Relaxed structures: P42/nmc HfO2(001) on I41/a HfGeO4(001)

2 cells of HfO2(001) on 1 of HfGeO4(001), with [1-10] along [100]; the film is strained by −3.9% and −3.9% in the plane and +2.3% along its normal. The learned potential PET-MAD placed the film on the substrate, for up to three pairs of terminations. DFT then relaxed up to 6 Å on each side of the interface, with the rest of the substrate held and the rest of the film rigid, and the same atoms of each slab alone.

The interface (7 Ge, 21 Hf and 56 O atoms), relaxed in r2SCAN+rVV10:
84
Lattice="4.8456 0 0 0 4.8456 0 0 0 50.4" pbc="T T F"
O 1.048 1.24 7.107
O 3.796 3.604 7.107
Ge 0 4.843 7.826
Hf 2.422 2.421 8.083
O 3.603 0.878 8.776
O 1.244 3.966 8.776
O 1.32 1.579 9.799
O 3.525 3.266 9.799
Ge 0 2.422 10.615
Hf 2.423 4.844 10.61
O 4.005 1.115 11.466
O 0.842 3.731 11.465
O 1.584 1.122 12.38
O 3.261 3.724 12.38
Hf 0 0 13.243
Ge 2.423 2.423 13.243
O 3.724 1.584 14.106
O 1.122 3.261 14.106
O 1.122 0.839 14.993
O 3.724 4.007 14.993
Ge 2.423 0 15.856
Hf 0 2.423 15.856
O 3.261 1.301 16.72
O 1.584 3.545 16.72
O 0.839 1.301 17.606
O 4.007 3.545 17.606
Ge 0 0 18.47
Hf 2.423 2.423 18.47
O 3.546 0.834 19.334
O 1.299 4.011 19.334
O 1.29 1.585 20.219
O 3.555 3.258 20.219
Ge 4.845 2.421 21.097
Hf 2.422 4.844 21.084
O 3.993 1.133 21.968
O 0.85 3.711 21.968
O 1.554 1.154 22.807
O 3.289 3.689 22.807
Ge 2.421 2.421 23.677
Hf 4.844 4.844 23.708
O 3.548 1.467 24.641
O 1.295 3.376 24.641
O 0.995 0.931 25.369
O 3.847 3.912 25.37
Hf 4.841 2.419 26.297
Hf 2.419 4.841 26.403
O 3.608 1.265 27.393
O 1.235 3.568 27.392
O 1.214 1.172 27.962
O 3.628 3.66 27.961
Hf 2.416 2.421 28.999
Hf 4.838 4.844 29.023
O 3.628 1.208 30.07
O 1.203 3.632 30.068
O 1.208 1.213 30.6
O 3.623 3.627 30.6
Hf 4.835 2.417 31.662
Hf 2.412 4.84 31.662
O 3.625 1.204 32.732
O 1.202 3.626 32.732
O 1.203 1.205 33.228
O 3.625 3.627 33.228
Hf 2.413 2.416 34.298
Hf 4.836 4.839 34.298
O 3.627 1.206 35.368
O 1.204 3.629 35.368
O 1.203 1.207 35.864
O 3.626 3.63 35.864
Hf 4.835 2.417 36.934
Hf 2.412 4.84 36.934
O 3.63 1.2 37.985
O 1.207 3.622 37.985
O 1.207 1.201 38.556
O 3.63 3.624 38.556
Hf 2.41 2.418 39.598
Hf 4.833 4.841 39.598
O 3.636 1.219 40.62
O 1.213 3.642 40.62
O 1.213 1.219 41.302
O 3.636 3.642 41.302
Hf 2.421 0.005 42.298
Hf 4.844 2.428 42.298
O 3.634 1.216 43.301
O 1.211 3.639 43.301

The strained slab of P42/nmc HfO2(001) alone (14 Hf and 28 O atoms), relaxed in r2SCAN+rVV10:
42
Lattice="4.8456 0 0 0 4.8456 0 0 0 32" pbc="T T F"
O 1.199 1.205 7.005
O 3.622 3.628 7.005
Hf 4.833 2.417 8.001
Hf 2.41 4.84 8.001
O 3.624 1.202 8.996
O 1.201 3.625 8.996
O 1.202 1.202 9.68
O 3.624 3.625 9.68
Hf 2.41 2.416 10.7
Hf 4.833 4.839 10.7
O 3.622 1.206 11.743
O 1.199 3.628 11.743
O 1.199 1.206 12.312
O 3.622 3.628 12.312
Hf 4.83 2.414 13.364
Hf 2.407 4.837 13.364
O 3.62 1.2 14.434
O 1.197 3.623 14.434
O 1.198 1.201 14.93
O 3.62 3.624 14.93
Hf 2.408 2.413 16
Hf 4.831 4.836 16
O 3.622 1.203 17.07
O 1.199 3.625 17.07
O 1.198 1.204 17.566
O 3.621 3.627 17.566
Hf 4.83 2.414 18.636
Hf 2.407 4.837 18.636
O 3.625 1.196 19.687
O 1.202 3.619 19.687
O 1.202 1.197 20.258
O 3.625 3.62 20.258
Hf 2.405 2.415 21.3
Hf 4.828 4.838 21.3
O 3.631 1.215 22.322
O 1.208 3.638 22.322
O 1.208 1.216 23.004
O 3.631 3.639 23.004
Hf 2.416 0.002 24
Hf 4.838 2.425 24
O 3.629 1.213 25.003
O 1.206 3.636 25.003
